Relaxed structures: Im-3m W(110) on F-43m ZnS(110)

6 cells of W(110) on 2 of ZnS(110), with [1-1-1] along [001]; the film is strained by −1.8% and −1.8% in the plane and +1.5% along its normal. The learned potential PET-MAD placed the film on the substrate, for up to three pairs of terminations. DFT then relaxed up to 6 Å on each side of the interface, with the rest of the substrate held and the rest of the film rigid, and the same atoms of each slab alone.

The interface (S20W36Zn20), relaxed in r2SCAN+rVV10:
76
Lattice="0 5.3705 0 -7.595 0 0 0 0 44.8" pbc="T T F"
S -3.799 4.121 7.097
S -0.002 4.121 7.097
Zn -5.699 3.067 7.663
Zn -1.902 3.067 7.663
Zn -7.593 5.366 9.038
Zn -3.796 5.366 9.038
S -5.695 1.343 9.139
S -1.898 1.343 9.139
Zn -5.695 2.696 11.045
Zn -1.898 2.696 11.045
S -7.594 4.047 10.996
S -3.796 4.047 10.996
Zn -3.798 0 12.916
Zn 0 0 12.916
S -5.696 1.343 12.916
S -1.899 1.343 12.916
Zn -5.696 2.685 14.815
Zn -1.899 2.685 14.815
S -3.798 4.028 14.815
S 0 4.028 14.815
Zn -3.798 0 16.713
Zn 0 0 16.713
S -5.696 1.343 16.713
S -1.899 1.343 16.713
Zn -5.696 2.685 18.612
Zn -1.899 2.685 18.612
S -3.798 4.028 18.612
S 0 4.028 18.612
Zn -7.563 0.029 20.498
S -1.916 1.293 20.483
S -5.681 1.369 20.543
Zn -3.833 5.359 20.509
Zn -1.989 2.717 22.263
S -0.007 3.924 22.282
Zn -5.671 2.638 22.53
S -3.831 4.115 22.459
Zn -2.853 4.917 24.423
S -2.31 1.963 24.52
Zn -0.194 4.441 24.464
S -5.825 1.432 24.552
W -4.074 1.669 26.277
W -1.592 3.422 26.426
W -1.505 0.722 26.478
W -6.617 2.704 26.468
W -6.545 5.35 26.497
W -4.134 4.338 26.613
W -5.344 0.792 28.74
W -0.281 1.697 28.702
W -2.804 2.573 28.717
W -5.342 3.448 28.726
W -0.281 4.376 28.732
W -2.813 5.283 28.695
W -1.545 0.792 30.985
W -4.074 1.683 30.988
W -6.609 2.582 30.992
W -1.546 3.479 30.978
W -4.073 4.369 30.998
W -6.609 5.265 30.98
W -5.343 0.791 33.255
W -0.28 1.686 33.255
W -2.811 2.581 33.255
W -5.343 3.476 33.255
W -0.28 4.371 33.255
W -2.811 5.266 33.255
W -1.542 0.792 35.511
W -4.073 1.688 35.511
W -6.605 2.583 35.511
W -1.542 3.478 35.511
W -4.073 4.373 35.511
W -6.605 5.268 35.511
W -5.337 0.792 37.7
W -0.273 1.688 37.7
W -2.805 2.583 37.7
W -5.337 3.478 37.7
W -0.273 4.373 37.7
W -2.805 5.268 37.7

The strained slab of Im-3m W(110) alone (W36), relaxed in r2SCAN+rVV10:
36
Lattice="0 5.3705 0 -7.595 0 0 0 0 25.6" pbc="T T F"
W -1.553 0.776 7.182
W -4.085 1.671 7.182
W -6.616 2.566 7.182
W -1.553 3.461 7.182
W -4.085 4.356 7.182
W -6.616 5.252 7.182
W -5.351 0.776 9.39
W -0.287 1.671 9.39
W -2.819 2.566 9.39
W -5.351 3.461 9.39
W -0.287 4.356 9.39
W -2.819 5.251 9.39
W -1.553 0.776 11.667
W -4.085 1.671 11.667
W -6.617 2.566 11.667
W -1.553 3.461 11.667
W -4.085 4.356 11.667
W -6.617 5.251 11.667
W -5.351 0.776 13.935
W -0.287 1.671 13.935
W -2.819 2.566 13.935
W -5.351 3.461 13.935
W -0.287 4.356 13.935
W -2.819 5.251 13.935
W -1.549 0.777 16.192
W -4.081 1.672 16.192
W -6.613 2.567 16.192
W -1.549 3.462 16.192
W -4.081 4.358 16.192
W -6.613 5.253 16.192
W -5.345 0.777 18.381
W -0.281 1.672 18.381
W -2.813 2.567 18.381
W -5.345 3.462 18.381
W -0.281 4.357 18.381
W -2.813 5.253 18.381
